Relaxed surfaces of Ga2AsP (P-4m2)

Miller indices refer to the conventional cell with roughly a = 4.0 Å, c = 5.6 Å. A slab's termination, or an adsorbate's site, needn't be the most stable one. Unless it was free, the lattice is the bulk crystal's, which may come from another functional.

A (112) slab with O added as an adsorbate (As4Ga8OP4), relaxed in r2SCAN with the first 8 atoms held:
17
Lattice="5.5559 0 0 0 7.8597 0 0 0 19.902" pbc="T T F"
As 0.036 3.973 5.458
P 5.549 7.827 5.596
Ga 4.474 1.948 6.172
Ga 4.376 5.919 6.227
Ga 1.236 3.979 7.616
Ga 1.259 7.822 7.596
As 2.65 1.976 7.736
P 2.64 5.895 7.785
P 5.335 3.938 9.557
Ga 4.028 5.893 9.729
As 5.535 7.841 9.679
Ga 4.071 1.954 9.763
O 0.491 4.023 10.981
Ga 1.78 0.006 11.314
Ga 2.184 3.901 11.642
P 3.111 1.831 11.923
As 3.185 6.023 12.051

A (112) slab with O added as an adsorbate (As4Ga8OP4), relaxed in r2SCAN with the first 8 atoms held:
17
Lattice="5.5559 0 0 0 7.8597 0 0 0 19.902" pbc="T T F"
As 0.036 3.973 5.458
P 5.549 7.827 5.596
Ga 4.474 1.948 6.172
Ga 4.376 5.919 6.227
Ga 1.236 3.979 7.616
Ga 1.259 7.822 7.596
As 2.65 1.976 7.736
P 2.64 5.895 7.785
P 5.432 3.956 9.623
Ga 4.066 2.017 9.742
As 5.454 7.855 9.68
Ga 3.993 5.863 9.803
Ga 1.538 3.981 11.266
Ga 1.656 7.808 11.334
P 2.752 2.007 11.739
As 2.858 5.846 12.023
O 3.701 2.078 12.908

A (112) slab with O added as an adsorbate (As4Ga8OP4), relaxed in r2SCAN with the first 8 atoms held:
17
Lattice="5.5559 0 0 0 7.8597 0 0 0 19.902" pbc="T T F"
As 0.036 3.973 5.458
P 5.549 7.827 5.596
Ga 4.474 1.948 6.172
Ga 4.376 5.919 6.227
Ga 1.236 3.979 7.616
Ga 1.259 7.822 7.596
As 2.65 1.976 7.736
P 2.64 5.895 7.785
P 5.37 3.968 9.536
As 5.482 0.015 9.725
Ga 4.057 2.022 9.752
Ga 3.966 5.896 9.849
Ga 1.825 0.235 11.233
Ga 1.339 3.741 11.231
P 2.895 2.193 11.808
As 2.925 6.144 12.132
O 1.372 5.23 12.246

A (112) slab with S added as an adsorbate (As4Ga8P4S), relaxed in r2SCAN with the first 8 atoms held:
17
Lattice="5.5559 0 0 0 7.8597 0 0 0 19.902" pbc="T T F"
As 0.036 3.973 5.458
P 5.549 7.827 5.596
Ga 4.474 1.948 6.172
Ga 4.376 5.919 6.227
Ga 1.236 3.979 7.616
Ga 1.259 7.822 7.596
As 2.65 1.976 7.736
P 2.64 5.895 7.785
P 5.406 3.957 9.552
As 5.474 7.855 9.725
Ga 4.058 2.023 9.775
Ga 3.968 5.848 9.814
Ga 1.823 0.243 11.229
Ga 1.313 3.809 11.336
P 2.875 2.215 11.817
As 3.096 6.25 12.141
S 1.067 5.417 12.822

A (112) slab with S added as an adsorbate (As4Ga8P4S), relaxed in r2SCAN with the first 8 atoms held:
17
Lattice="5.5559 0 0 0 7.8597 0 0 0 19.902" pbc="T T F"
As 0.036 3.973 5.458
P 5.549 7.827 5.596
Ga 4.474 1.948 6.172
Ga 4.376 5.919 6.227
Ga 1.236 3.979 7.616
Ga 1.259 7.822 7.596
As 2.65 1.976 7.736
P 2.64 5.895 7.785
P 5.395 3.933 9.552
As 5.477 0.003 9.711
Ga 3.997 2.019 9.831
Ga 4.027 5.857 9.758
Ga 1.823 7.656 11.22
Ga 1.292 4.025 11.342
P 3.101 1.563 12.008
As 2.909 5.639 11.951
S 1.19 2.293 12.731

A (112) slab with S added as an adsorbate (As4Ga8P4S), relaxed in r2SCAN with the first 8 atoms held:
17
Lattice="5.5559 0 0 0 7.8597 0 0 0 19.902" pbc="T T F"
As 0.036 3.973 5.458
P 5.549 7.827 5.596
Ga 4.474 1.948 6.172
Ga 4.376 5.919 6.227
Ga 1.236 3.979 7.616
Ga 1.259 7.822 7.596
As 2.65 1.976 7.736
P 2.64 5.895 7.785
P 5.433 3.968 9.618
Ga 4.102 2.023 9.702
As 5.468 7.856 9.703
Ga 3.969 5.863 9.835
Ga 1.437 3.955 11.358
Ga 1.659 7.828 11.392
P 2.816 2.042 11.671
As 2.828 5.833 12.066
S 4.345 2.242 12.977
